Relaxed point defects in AlMg4Ag2In2LiS10 (C2)

Each is one defect in a periodic cell, named by the atoms that it adds and removes. Nearby atoms may have rearranged, and its site needn't be the most stable one. Unless it was free, the lattice is the bulk crystal's, which may come from another functional.

Li in place of one In atom (Ag6Al3In5Li4Mg12S30, charge -2), relaxed in r2SCAN:
60
Lattice="6.2644 8.6255 -0.0193 6.2644 -8.6255 -0.0193 -0.3391 0 -12.6619" pbc="T T T"
Al 5.904 -2.845 -12.654
Al 5.922 2.865 -12.671
Al 5.922 8.622 -12.665
S 7.719 -4.134 -12.186
S 7.732 1.63 -12.163
S 1.451 -1.256 -12.129
Mg 9.684 -2.845 -11.45
Mg 3.506 -0.01 -11.43
Mg 9.697 2.979 -11.392
S 5.321 -7.264 -10.953
S 5.303 -1.549 -10.97
S 5.307 4.226 -10.948
Ag 7.172 -0.02 -10.199
Ag 7.242 -5.613 -10.066
Ag 7.368 5.722 -10.15
S 2.994 -4.353 -9.473
S 9.177 -1.5 -9.512
S 2.901 1.37 -9.521
In 11.071 -0.032 -8.885
In 4.808 2.789 -8.868
Li 4.809 -2.884 -8.829
S 6.599 -4.243 -8.153
S 6.707 1.455 -8.192
S 6.693 7.231 -8.22
Mg 8.563 2.929 -7.673
Mg 8.461 -2.957 -7.632
Mg 2.352 -0.048 -7.561
S 4.199 -1.401 -7.004
S 10.427 1.448 -7.018
S 4.204 4.332 -7.025
Li 6.098 -5.705 -6.426
Li 6.042 -0.057 -6.379
Li 6.119 5.755 -6.383
S 8.035 -1.436 -5.702
S 1.723 1.461 -5.675
S 8.024 4.333 -5.689
Mg 3.699 -2.835 -5.202
Mg 9.925 -0.02 -5.141
Mg 3.655 2.854 -5.148
S 5.486 -4.317 -4.48
S 5.51 1.454 -4.495
S 5.518 7.195 -4.493
In 7.376 -2.943 -3.878
In 7.397 2.829 -3.86
In 1.161 -0.067 -3.836
S 3.017 -1.552 -3.171
S 9.273 1.342 -3.201
S 3.016 4.218 -3.204
Ag 4.923 -5.734 -2.495
Ag 4.925 0.013 -2.507
Ag 4.916 5.773 -2.5
S 6.875 -7.3 -1.766
S 6.883 -1.55 -1.794
S 6.87 4.215 -1.758
Mg 2.479 -2.846 -1.197
Mg 8.713 0.034 -1.237
Mg 2.465 2.915 -1.233
S 4.462 -4.141 -0.551
S 10.715 -1.255 -0.551
S 4.454 1.623 -0.543

Ag in place of one S atom (Ag7Al3In6Li3Mg12S29, charge +1), loosely relaxed in r2SCAN:
60
Lattice="6.2644 8.6255 -0.0193 6.2644 -8.6255 -0.0193 -0.3391 0 -12.6619" pbc="T T T"
Al 5.964 2.888 -12.667
Al -0.278 0.024 -12.647
S 7.826 -4.07 -12.265
S 7.762 1.624 -12.152
S 1.516 -1.238 -12.098
Mg 3.615 -0.056 -11.594
Mg 9.815 -2.798 -11.495
Mg 9.719 2.946 -11.486
S 5.389 -7.206 -10.944
S 5.399 -1.574 -10.899
S 5.256 4.145 -10.916
Ag 7.09 -5.383 -10.313
Ag 7.169 5.65 -10.241
Ag 7.298 0.082 -10.13
S 9.227 -1.485 -9.533
S 9.137 4.226 -9.508
Ag 2.073 0.895 -9.429
In 4.316 2.508 -9.018
In 11.006 0.067 -8.88
In 4.79 -2.998 -8.847
S 0.636 -1.084 -8.462
S 6.443 1.447 -8.253
S 6.709 -4.329 -8.148
Mg 8.571 -2.866 -7.595
Mg 8.32 2.832 -7.637
S 4.164 4.266 -7.167
Mg 2.316 -0.28 -6.954
S 10.343 1.516 -7.037
S 4.305 -1.534 -6.913
Li 6.116 5.709 -6.513
Li 6.062 -5.793 -6.322
Li 6.145 0.017 -6.346
S 8.043 -1.408 -5.702
S 8.004 4.331 -5.704
S 1.758 1.523 -5.543
Mg 3.735 2.954 -5.151
Mg 9.93 0.017 -5.125
Mg 3.706 -3.008 -5.032
S 5.585 7.244 -4.641
S 5.517 1.468 -4.498
S 5.585 -4.351 -4.442
In 7.44 -2.913 -3.846
In 7.392 2.837 -3.824
In 1.125 -0.038 -3.712
S 3.034 -1.521 -3.183
S 9.304 1.385 -3.202
S 3.12 4.313 -3.212
Ag 5.036 5.884 -2.581
Ag 4.943 0.025 -2.529
Ag 4.928 -5.726 -2.449
S 6.903 -1.496 -1.777
S 6.92 -7.238 -1.719
S 6.895 4.247 -1.744
Mg 2.563 2.939 -1.311
Mg 2.503 -2.834 -1.222
Mg 8.775 0.062 -1.25
S 10.802 -1.208 -0.581
S 4.507 1.624 -0.557
S 4.501 -4.096 -0.525
Al 6.316 -2.855 -0.051

Ag in place of one S atom (Ag7Al3In6Li3Mg12S29, charge +3), loosely relaxed in r2SCAN:
60
Lattice="6.2644 8.6255 -0.0193 6.2644 -8.6255 -0.0193 -0.3391 0 -12.6619" pbc="T T T"
S 7.719 1.677 -12.271
S 7.727 -4.126 -12.195
Mg 3.564 -0.444 -12.221
S 1.376 -1.379 -12.141
Mg 9.62 -2.728 -11.536
Mg 9.747 2.867 -11.55
S 5.186 4.269 -11.092
S 5.315 -7.345 -10.912
S 5.306 -1.562 -10.942
Ag 6.779 -5.447 -10.319
Ag 7.507 0.209 -10.327
Ag 7.193 5.62 -10.21
S 9.112 4.121 -9.557
S 9.09 -1.507 -9.521
In 4.739 -3.125 -8.91
In 11.004 -0.091 -8.878
Ag 5.208 -0.092 -8.773
In 5.442 3.651 -8.761
S 6.736 1.688 -8.223
S 6.532 6.991 -8.242
S 6.676 -4.341 -8.148
Mg 8.458 -2.817 -7.575
Mg 8.749 2.879 -7.48
S 4.101 -1.49 -7.059
Mg 1.927 -0.437 -7.079
S 10.552 1.401 -7
S 4.105 4.405 -6.949
Li 6.123 -5.792 -6.286
Li 6.111 0.034 -6.171
Li 6.002 5.726 -6.19
S 7.989 -1.361 -5.69
S 8.001 4.379 -5.718
S 1.74 1.424 -5.628
Mg 9.946 -0.02 -5.095
Mg 3.654 2.836 -5.101
Mg 3.668 -2.925 -4.976
S 5.524 -4.312 -4.496
S 5.554 7.24 -4.465
S 5.48 1.452 -4.446
In 7.379 -2.901 -3.857
In 7.389 2.822 -3.879
In 1.102 0.005 -3.685
S 9.267 -4.359 -3.253
S 9.312 1.431 -3.247
S 3.022 -1.473 -3.119
Ag 4.902 -5.646 -2.462
Ag 4.856 5.821 -2.518
Ag 4.892 0.088 -2.41
S 6.845 -1.491 -1.778
S 6.771 4.21 -1.849
S 6.841 -7.233 -1.694
Mg 2.357 -2.934 -1.297
Mg 8.73 0.074 -1.35
Mg 2.44 2.962 -1.299
S 10.682 -1.204 -0.602
S 4.427 -4.059 -0.519
S 4.375 1.684 -0.483
Al 6.297 -2.893 -0.089
Al 6.241 2.872 -0.112
Al 6.242 8.597 -0.03

Ag in place of one S atom (Ag7Al3In6Li3Mg12S29, charge -1), loosely relaxed in r2SCAN:
60
Lattice="6.2644 8.6255 -0.0193 6.2644 -8.6255 -0.0193 -0.3391 0 -12.6619" pbc="T T T"
Al 5.93 2.863 -12.66
S 7.805 -4.043 -12.247
S 1.399 -1.21 -12.24
S 7.706 1.592 -12.092
Mg 3.407 -0.006 -11.535
Mg 9.804 2.792 -11.518
Mg 9.793 -2.704 -11.424
S 5.305 -1.54 -10.95
S 5.325 4.232 -10.942
Ag 5.782 -7.119 -10.825
Ag 7.314 5.885 -10.198
Ag 7.735 -5.279 -10.102
Ag 7.317 -0.067 -10.126
S 2.889 1.335 -9.575
S 9.158 4.166 -9.569
S 9.233 -1.51 -9.424
In 4.755 -2.976 -8.904
In 4.795 2.811 -8.889
In 11.12 0.225 -8.729
S 6.658 1.44 -8.205
S 6.644 -4.299 -8.137
S 6.631 7.092 -8.117
Mg 2.214 -0.109 -7.682
Mg 8.519 -2.855 -7.567
Mg 8.52 2.847 -7.56
S 4.172 -1.45 -7.058
S 4.123 4.277 -7.025
S 10.3 1.493 -6.675
Li 6.075 -0.021 -6.36
Li 6.031 -5.831 -6.318
Li 6.021 5.679 -6.342
S 1.752 1.417 -5.835
S 7.951 4.331 -5.678
S 7.957 -1.443 -5.637
Mg 3.647 -2.93 -5.164
Mg 3.626 2.813 -5.139
Mg 9.855 -0.072 -4.955
S 5.477 -4.336 -4.499
S 5.493 1.432 -4.505
S 5.457 7.108 -4.487
In 1.13 -0.136 -4.032
In 7.354 -2.982 -3.825
In 7.386 2.796 -3.84
S 3.016 -1.557 -3.254
S 3.023 4.219 -3.217
S 9.235 1.356 -3.074
Ag 4.922 -5.722 -2.465
Ag 4.876 0.011 -2.523
Ag 4.914 5.766 -2.423
S 6.959 -7.269 -2.102
S 6.826 -1.543 -1.769
S 6.868 4.194 -1.751
Mg 2.445 -2.821 -1.262
Mg 2.458 2.884 -1.273
Mg 8.682 0.002 -1.17
S 10.74 -1.178 -0.574
S 4.463 1.622 -0.556
S 4.436 -4.116 -0.533
Al 6.267 -8.38 -0.248
Al 6.246 -2.886 -0.026

Ag in place of one S atom (Ag7Al3In6Li3Mg12S29, charge -3), relaxed in r2SCAN:
60
Lattice="6.2644 8.6255 -0.0193 6.2644 -8.6255 -0.0193 -0.3391 0 -12.6619" pbc="T T T"
Al -0.288 0.03 -12.554
Al 5.895 2.843 -12.616
S 7.868 -4.148 -12.352
S 7.79 1.652 -12.144
S 1.464 -1.274 -11.972
Mg 9.821 -2.859 -11.502
Mg 3.544 -0.105 -11.385
S 5.55 -1.543 -11.289
Mg 9.776 2.92 -11.342
S 5.242 4.13 -10.949
S 5.398 -7.252 -10.789
Ag 7.084 -5.326 -10.245
Ag 7.134 5.541 -10.214
Ag 7.243 0.114 -10.09
S 9.212 -1.464 -9.586
S 2.932 -4.336 -9.423
Ag 4.589 0.379 -8.976
In 4.523 -2.402 -8.874
In 3.228 2.763 -8.905
In 11.102 -0.076 -8.793
S 6.469 -3.877 -8.308
S 6.66 7.064 -8.226
S 6.578 1.462 -8.071
Mg 8.514 -2.767 -7.618
Mg 8.437 2.856 -7.594
Mg 2.302 -0.323 -7.512
S 4.119 4.425 -7.077
S 10.402 1.472 -7.018
S 1.803 1.862 -6.785
Li 6.01 -5.585 -6.659
S 4.113 -1.489 -6.441
Li 6.032 5.737 -6.271
Li 6.084 0 -6.223
S 8.074 -1.349 -5.678
S 7.989 4.258 -5.623
Mg 3.524 2.796 -5.325
Mg 10.06 -0.016 -5.07
Mg 3.668 -3.131 -4.759
S 5.658 -4.488 -4.516
S 5.74 7.371 -4.517
S 5.382 1.445 -4.424
In 7.509 -3.009 -3.958
In 1.632 0.254 -3.943
In 7.295 2.768 -3.797
S 3.142 4.184 -3.289
S 9.25 1.351 -3.183
S 3.067 -1.803 -2.887
Ag 5.028 5.898 -2.657
Ag 4.979 -5.824 -2.486
Ag 4.881 -0.115 -2.487
S 6.991 -1.586 -1.942
S 6.82 4.171 -1.716
S 6.881 -7.254 -1.56
Mg 2.566 2.801 -1.354
Mg 8.769 0.028 -1.215
Mg 2.442 -2.981 -0.98
S 4.53 -4.247 -0.493
S 10.786 -1.217 -0.541
S 4.484 1.508 -0.495
Al 6.379 -2.961 -0.237

Ag in place of one S atom (Ag7Al3In6Li3Mg12S29, charge +2, atomic moments summing to 0.6 μB), loosely relaxed in r2SCAN:
60
Lattice="6.2644 8.6255 -0.0193 6.2644 -8.6255 -0.0193 -0.3391 0 -12.6619" pbc="T T T"
S 7.688 1.677 -12.27
S 7.711 -4.112 -12.201
S 1.351 -1.359 -12.208
Mg 3.53 -0.405 -12.176
Mg 9.724 2.873 -11.571
Mg 9.654 -2.758 -11.524
S 5.123 4.212 -11.084
S 5.23 -1.622 -10.976
S 5.314 -7.323 -10.943
Ag 6.78 -5.433 -10.317
Ag 7.169 5.655 -10.323
Ag 7.731 0.559 -10.099
S 9.091 4.094 -9.56
S 9.114 -1.459 -9.542
In 4.735 -3.191 -8.915
Ag 5.431 -0.304 -8.856
In 11.049 -0.074 -8.878
In 5.766 3.809 -8.586
S 6.628 7.087 -8.281
S 6.713 -4.332 -8.143
S 6.702 1.532 -7.975
Mg 8.493 -2.786 -7.583
Mg 8.706 2.811 -7.488
S 4.12 -1.527 -7.059
Mg 2.033 -0.346 -7.145
S 10.576 1.416 -6.991
S 4.048 4.412 -6.914
Li 6.149 -5.78 -6.299
Li 5.974 5.766 -6.23
Li 6.046 0.002 -6.111
S 7.958 -1.352 -5.684
S 7.984 4.344 -5.72
S 1.744 1.436 -5.621
Mg 9.921 -0.019 -5.108
Mg 3.641 2.888 -5.097
Mg 3.652 -2.954 -5.028
S 5.519 -4.323 -4.513
S 5.515 7.228 -4.463
S 5.42 1.448 -4.405
In 7.377 -2.914 -3.873
In 7.349 2.8 -3.889
In 1.086 -0.014 -3.722
S 9.244 -4.359 -3.213
S 2.996 -1.505 -3.173
S 9.273 1.406 -3.246
Ag 4.871 -5.667 -2.501
Ag 4.864 5.803 -2.5
Ag 4.846 0.036 -2.398
S 6.774 4.196 -1.856
S 6.821 -1.507 -1.796
S 6.822 -7.236 -1.732
Mg 2.355 -2.938 -1.33
Mg 8.687 0.064 -1.334
Mg 2.42 2.948 -1.278
S 4.414 -4.085 -0.563
S 10.651 -1.201 -0.606
S 4.363 1.668 -0.517
Al 6.271 -2.903 -0.106
Al 12.472 -0.014 -0.084
Al 6.201 2.908 -0.081

Ag in place of one S atom (Ag7Al3In6Li3Mg12S29, charge -2, atomic moments summing to 0.6 μB), loosely relaxed in r2SCAN:
60
Lattice="6.2644 8.6255 -0.0193 6.2644 -8.6255 -0.0193 -0.3391 0 -12.6619" pbc="T T T"
Al -0.299 0.033 -12.638
Al 5.91 2.831 -12.601
S 7.778 -4.133 -12.41
S 7.791 1.645 -12.165
S 1.456 -1.222 -11.998
Mg 9.756 -2.895 -11.535
Mg 9.747 2.992 -11.407
S 5.558 -1.53 -11.323
Mg 3.561 -0.115 -11.214
S 5.409 -7.184 -10.935
S 5.264 4.156 -10.925
Ag 7.199 -5.328 -10.19
Ag 7.238 0.062 -10.152
Ag 7.163 5.634 -10.162
S 9.253 -1.506 -9.61
S 2.918 -4.337 -9.45
In 3.446 2.845 -9.245
In 11.094 -0.026 -8.912
In 4.562 -2.394 -8.839
Ag 4.662 0.471 -8.842
S 6.429 -3.983 -8.226
S 6.728 7.244 -8.229
S 6.816 1.272 -8.002
Mg 8.502 -2.875 -7.697
Mg 8.514 2.859 -7.615
Mg 2.382 -0.115 -7.505
S 10.503 1.484 -7.054
S 4.109 4.289 -7.138
Li 6.097 -5.641 -6.497
Li 6.046 5.674 -6.465
S 4.12 -1.374 -6.417
Li 6.146 -0.064 -6.173
S 8.098 -1.448 -5.742
S 1.716 1.481 -5.73
S 7.996 4.287 -5.635
Mg 3.707 2.844 -5.261
Mg 9.962 0.003 -5.181
Mg 3.644 -3.039 -4.832
S 5.534 7.18 -4.556
S 5.583 -4.416 -4.474
S 5.47 1.431 -4.4
In 7.501 -3.017 -3.969
In 1.172 -0.085 -3.89
In 7.361 2.791 -3.797
S 3.125 4.164 -3.264
S 9.281 1.327 -3.222
S 2.953 -1.564 -3
Ag 4.944 -5.805 -2.484
Ag 4.966 5.799 -2.527
Ag 4.871 0.015 -2.407
S 6.939 -1.539 -2.011
S 6.924 -7.322 -1.792
S 6.848 4.181 -1.706
Mg 2.574 2.818 -1.321
Mg 8.731 0.024 -1.246
Mg 2.403 -2.859 -1.051
S 4.455 -4.157 -0.598
S 10.768 -1.217 -0.571
S 4.447 1.532 -0.391
Al 6.33 -2.902 -0.301

Ag in place of one S atom (Ag7Al3In6Li3Mg12S29, charge -4, atomic moments summing to 0.6 μB), loosely relaxed in r2SCAN:
60
Lattice="6.2644 8.6255 -0.0193 6.2644 -8.6255 -0.0193 -0.3391 0 -12.6619" pbc="T T T"
Al 5.89 2.828 -12.626
Al -0.305 0.041 -12.528
S 7.829 -4.11 -12.431
S 7.79 1.638 -12.172
S 1.465 -1.231 -11.922
Mg 9.803 -2.914 -11.5
S 5.531 -1.491 -11.36
Mg 3.546 -0.036 -11.294
Mg 9.757 2.922 -11.327
S 5.265 4.116 -10.955
S 5.39 -7.224 -10.782
Ag 7.084 -5.202 -10.258
Ag 7.246 0.048 -10.171
Ag 7.153 5.536 -10.199
S 9.247 -1.501 -9.596
S 9.176 4.243 -9.42
In 3.149 2.743 -8.985
Ag 4.646 0.513 -8.932
In 4.466 -2.304 -8.822
In 11.103 -0.072 -8.801
S 6.396 -3.814 -8.283
S 6.692 7.106 -8.23
S 6.788 1.21 -7.994
Mg 8.529 -2.846 -7.662
Mg 2.356 -0.244 -7.602
Mg 8.456 2.82 -7.586
S 4.177 4.381 -7.126
S 10.446 1.463 -6.997
S 1.775 1.885 -6.752
Li 6.008 -5.546 -6.673
S 4.024 -1.364 -6.294
Li 6.049 5.746 -6.296
Li 6.094 -0.098 -6.145
S 8.113 -1.421 -5.697
S 8.002 4.248 -5.62
Mg 3.571 2.786 -5.378
Mg 10.062 -0.042 -5.085
Mg 3.644 -3.093 -4.729
S 5.629 -4.472 -4.511
S 5.747 7.357 -4.524
S 5.408 1.447 -4.413
In 7.523 -3.046 -3.97
In 1.663 0.257 -3.985
In 7.316 2.77 -3.789
S 3.153 4.148 -3.31
S 9.255 1.325 -3.189
S 3.027 -1.816 -2.826
Ag 5.018 5.891 -2.67
Ag 4.97 -5.824 -2.486
Ag 4.836 -0.111 -2.489
S 6.972 -1.576 -2.005
S 6.822 4.171 -1.71
S 6.854 -7.266 -1.555
Mg 2.537 2.785 -1.371
Mg 8.763 -0.008 -1.223
Mg 2.422 -2.966 -0.905
S 4.508 -4.247 -0.491
S 10.785 -1.238 -0.526
S 4.46 1.52 -0.492
Al 6.339 -2.918 -0.278

Ag in place of one Mg atom (Ag7Al3In6Li3Mg11S30, charge -1), relaxed in r2SCAN:
60
Lattice="6.2644 8.6255 -0.0193 6.2644 -8.6255 -0.0193 -0.3391 0 -12.6619" pbc="T T T"
Al 5.94 -2.892 -12.656
S 7.744 -4.154 -12.175
S 1.356 -1.332 -12.154
S 7.729 1.646 -12.171
Mg 9.717 -2.854 -11.47
Ag 3.424 0.011 -11.479
Mg 9.713 2.922 -11.465
S 5.305 -7.284 -10.945
S 5.395 -1.562 -10.929
S 5.308 4.208 -10.94
Ag 7.243 -5.685 -10.175
Ag 7.283 0.034 -10.209
Ag 7.246 5.772 -10.17
S 9.192 -1.522 -9.51
S 9.185 4.244 -9.51
S 2.861 1.418 -9.442
In 4.826 -2.903 -8.897
In 11.087 -0.056 -8.886
In 4.766 2.802 -8.859
S 6.676 -4.292 -8.159
S 6.693 1.462 -8.214
S 6.694 7.205 -8.171
Mg 8.545 -2.893 -7.586
Mg 2.283 0.013 -7.578
Mg 8.535 2.874 -7.599
S 4.186 -1.417 -7.015
S 10.439 1.447 -7.027
S 4.199 4.344 -6.991
Li 6.102 -0.003 -6.38
Li 6.089 -5.763 -6.34
Li 6.099 5.753 -6.336
S 8.007 -1.426 -5.686
S 1.738 1.454 -5.652
S 8.017 4.334 -5.695
Mg 3.663 -2.877 -5.124
Mg 9.917 -0.012 -5.128
Mg 3.653 2.871 -5.115
S 5.497 -4.304 -4.491
S 5.514 1.456 -4.538
S 5.499 7.202 -4.483
In 7.384 -2.935 -3.829
In 1.124 -0.055 -3.803
In 7.378 2.835 -3.839
S 3.025 -1.515 -3.196
S 9.268 1.362 -3.208
S 3.011 4.233 -3.186
Ag 4.919 -5.723 -2.491
Ag 4.945 0.034 -2.531
Ag 4.921 5.776 -2.483
S 6.858 -7.29 -1.754
S 6.864 -1.544 -1.761
S 6.892 4.239 -1.781
Mg 2.483 -2.811 -1.217
Mg 8.698 0.051 -1.249
Mg 2.497 2.879 -1.228
S 10.667 -1.247 -0.56
S 4.497 1.663 -0.632
S 4.465 -4.127 -0.533
Al 6.247 2.882 -0.045
Al 6.241 8.586 -0.021

Ag in place of one Al atom (Ag7Al2In6Li3Mg12S30, charge -2), relaxed in r2SCAN:
60
Lattice="6.2644 8.6255 -0.0193 6.2644 -8.6255 -0.0193 -0.3391 0 -12.6619" pbc="T T T"
Ag 5.93 8.612 -12.674
S 7.717 -4.216 -12.167
S 7.705 1.642 -12.151
S 1.716 -1.38 -12.126
Mg 9.654 -2.838 -11.478
Mg 3.523 -0.021 -11.493
Mg 9.705 2.906 -11.391
S 5.414 -1.578 -10.934
S 5.324 4.25 -10.936
S 5.238 -7.157 -10.734
Ag 7.323 0.032 -10.188
Ag 7.303 5.847 -10.207
Ag 7.242 -5.735 -10.131
S 2.957 1.354 -9.552
S 9.192 -1.528 -9.469
S 9.156 4.251 -9.44
In 4.828 -2.954 -8.873
In 11.061 0.016 -8.864
In 4.82 2.829 -8.899
S 6.694 1.454 -8.195
S 6.652 7.202 -8.182
S 6.722 -4.274 -8.143
Mg 2.265 -0.026 -7.66
Mg 8.565 -2.859 -7.554
Mg 8.553 2.846 -7.546
S 4.188 -1.408 -7.047
S 4.205 4.322 -7.025
S 10.425 1.442 -6.916
Li 6.097 -5.774 -6.353
Li 6.095 -0.002 -6.352
Li 6.095 5.757 -6.349
S 1.767 1.442 -5.785
S 8.004 -1.407 -5.658
S 7.987 4.322 -5.679
Mg 3.627 -2.859 -5.151
Mg 3.639 2.848 -5.157
Mg 9.928 -0.029 -5.043
S 5.472 -4.273 -4.562
S 5.496 1.454 -4.507
S 5.538 7.199 -4.514
In 7.364 -2.952 -3.833
In 1.129 0.015 -3.837
In 7.373 2.826 -3.807
S 3.038 4.255 -3.264
S 2.999 -1.528 -3.236
S 9.236 1.354 -3.152
Ag 4.959 -5.739 -2.577
Ag 4.866 0.032 -2.513
Ag 4.9 5.836 -2.483
S 6.958 -7.161 -1.965
S 6.779 -1.577 -1.772
S 6.872 4.247 -1.768
Mg 2.489 2.908 -1.316
Mg 2.543 -2.842 -1.229
Mg 8.671 -0.021 -1.212
S 10.481 -1.374 -0.578
S 4.488 1.644 -0.552
S 4.48 -4.22 -0.539
Al 6.267 -2.964 -0.022
Al 6.266 2.908 -0.02

Ag in place of one Al atom (Ag7Al2In6Li3Mg12S30, charge -1, atomic moments summing to 0.8 μB), relaxed in r2SCAN:
60
Lattice="6.2644 8.6255 -0.0193 6.2644 -8.6255 -0.0193 -0.3391 0 -12.6619" pbc="T T T"
S 7.715 -4.219 -12.162
S 1.781 -1.303 -12.11
S 7.685 1.666 -12.148
Mg 9.633 -2.818 -11.462
Mg 3.619 0.054 -11.447
Mg 9.722 2.863 -11.413
S 5.425 -1.582 -10.924
S 5.32 4.301 -10.939
S 5.242 -7.277 -10.779
Ag 7.167 -5.77 -10.166
Ag 7.315 0.055 -10.181
Ag 7.323 5.873 -10.233
S 9.165 -1.528 -9.456
S 2.949 1.395 -9.537
S 9.154 4.248 -9.489
In 4.822 -2.96 -8.871
In 4.814 2.871 -8.885
In 11.048 -0.026 -8.825
S 6.696 -4.322 -8.162
S 6.678 1.475 -8.199
S 6.681 7.203 -8.19
Mg 2.294 -0.019 -7.652
Mg 8.529 -2.885 -7.553
Mg 8.538 2.862 -7.565
S 4.202 -1.423 -7.04
S 4.196 4.347 -7.006
S 10.411 1.446 -6.934
Li 6.097 -5.811 -6.352
Li 6.101 5.755 -6.36
Li 6.097 0.01 -6.35
S 1.783 1.445 -5.77
S 7.991 -1.423 -5.655
S 8.001 4.345 -5.695
Mg 3.67 -2.891 -5.147
Mg 9.901 -0.019 -5.052
Mg 3.655 2.863 -5.137
S 5.502 -4.33 -4.532
S 5.515 1.476 -4.501
S 5.516 7.195 -4.529
In 1.148 -0.036 -3.887
In 7.372 -2.96 -3.826
In 7.379 2.871 -3.815
S 3.029 -1.533 -3.245
S 9.243 1.391 -3.163
S 3.038 4.245 -3.212
Ag 5.021 -5.778 -2.53
Ag 4.874 0.055 -2.523
Ag 4.862 5.887 -2.482
S 6.956 -7.279 -1.933
S 6.763 -1.583 -1.774
S 6.87 4.302 -1.764
Mg 8.573 0.05 -1.251
Mg 2.475 2.866 -1.283
Mg 2.562 -2.823 -1.238
S 10.411 -1.309 -0.597
S 4.509 1.665 -0.554
S 4.479 -4.222 -0.535
Al 6.266 -2.962 -0.018
Al 6.267 2.957 -0.021
Ag 6.27 8.408 -0.035

Ag in place of one In atom (Ag7Al3In5Li3Mg12S30, charge -2), relaxed in r2SCAN:
60
Lattice="6.2644 8.6255 -0.0193 6.2644 -8.6255 -0.0193 -0.3391 0 -12.6619" pbc="T T T"
Al 5.907 -2.845 -12.678
Al 12.181 -0.001 -12.691
Al 5.913 2.864 -12.68
S 7.722 -4.129 -12.206
S 7.723 1.628 -12.185
S 1.446 -1.248 -12.131
Mg 9.681 -2.844 -11.457
Mg 3.508 -0.011 -11.445
Mg 9.688 2.966 -11.411
S 5.313 -7.265 -10.958
S 5.327 -1.521 -11.017
S 5.286 4.215 -10.956
Ag 7.282 -5.665 -10.154
Ag 7.191 -0.004 -10.211
Ag 7.306 5.745 -10.17
S 9.178 -1.5 -9.517
S 2.924 1.348 -9.524
S 9.159 4.238 -9.524
In 11.065 -0.025 -8.886
In 4.813 2.787 -8.866
Ag 4.842 -2.857 -8.746
S 6.703 1.441 -8.193
S 6.685 7.238 -8.217
S 6.741 -4.381 -8.141
Mg 8.545 2.918 -7.664
Mg 8.5 -2.956 -7.629
Mg 2.317 -0.014 -7.555
S 10.419 1.451 -7.018
S 4.236 4.331 -7.019
S 4.17 -1.297 -6.874
Li 6.085 -5.732 -6.391
Li 6.074 -0.026 -6.353
Li 6.131 5.762 -6.376
S 8.04 -1.44 -5.71
S 1.712 1.471 -5.652
S 8.025 4.334 -5.686
Mg 3.685 -2.838 -5.163
Mg 3.655 2.856 -5.152
Mg 9.926 -0.021 -5.141
S 5.483 -4.315 -4.484
S 5.51 1.464 -4.484
S 5.517 7.196 -4.493
In 7.379 -2.946 -3.887
In 7.396 2.835 -3.853
In 1.161 -0.071 -3.829
S 9.274 1.345 -3.207
S 3.017 4.219 -3.21
S 3.01 -1.55 -3.144
Ag 4.921 -5.731 -2.497
Ag 4.926 0.011 -2.509
Ag 4.911 5.775 -2.504
S 6.869 -7.296 -1.768
S 6.888 -1.548 -1.814
S 6.864 4.22 -1.759
Mg 2.472 -2.851 -1.182
Mg 8.713 0.032 -1.249
Mg 2.464 2.912 -1.244
S 4.46 -4.142 -0.552
S 10.713 -1.255 -0.556
S 4.449 1.623 -0.556

Ag in place of one In atom (Ag7Al3In5Li3Mg12S30, charge -1, atomic moments summing to 0.7 μB), relaxed in r2SCAN:
60
Lattice="6.2644 8.6255 -0.0193 6.2644 -8.6255 -0.0193 -0.3391 0 -12.6619" pbc="T T T"
Al 5.9 -2.832 -12.669
Al 5.939 8.604 -12.677
S 7.713 -4.113 -12.164
S 7.722 1.61 -12.19
S 1.467 -1.265 -12.121
Mg 9.706 -2.84 -11.468
Mg 3.483 0.038 -11.457
Mg 9.724 2.889 -11.5
S 5.3 -1.493 -11.004
S 5.344 -7.293 -10.947
S 5.337 4.234 -10.945
Ag 7.196 -0.003 -10.212
Ag 7.258 -5.644 -10.108
Ag 7.371 5.698 -10.145
S 9.21 4.128 -9.556
S 9.168 -1.506 -9.524
S 2.887 1.392 -9.507
In 11.084 -0.069 -8.884
In 4.806 2.822 -8.865
Ag 4.674 -2.871 -8.815
S 6.578 -4.311 -8.159
S 6.689 1.461 -8.211
S 6.72 7.2 -8.214
Mg 8.431 -2.89 -7.625
Mg 2.349 -0.04 -7.562
Mg 8.561 2.871 -7.627
S 10.441 1.417 -7.021
S 4.133 4.345 -7.035
S 4.257 -1.339 -6.911
Li 6.091 5.74 -6.376
Li 6.074 -5.768 -6.347
Li 6.109 0.027 -6.331
S 8.017 -1.426 -5.691
S 1.741 1.448 -5.676
S 8.025 4.337 -5.709
Mg 3.691 -2.855 -5.152
Mg 9.931 -0.034 -5.129
Mg 3.648 2.871 -5.129
S 5.494 -4.322 -4.485
S 5.511 1.489 -4.48
S 5.521 7.185 -4.495
In 7.372 -2.938 -3.858
In 7.41 2.847 -3.851
In 1.151 -0.07 -3.828
S 3.03 -1.527 -3.17
S 9.285 1.354 -3.215
S 3.011 4.234 -3.195
Ag 4.935 -5.74 -2.492
Ag 4.93 0.04 -2.498
Ag 4.921 5.772 -2.5
S 6.885 -7.3 -1.762
S 6.879 -1.534 -1.797
S 6.884 4.23 -1.761
Mg 8.726 0.029 -1.267
Mg 2.491 -2.836 -1.209
Mg 2.454 2.936 -1.23
S 4.471 -4.137 -0.559
S 10.724 -1.255 -0.559
S 4.446 1.657 -0.548
Al 6.269 2.874 -0.026
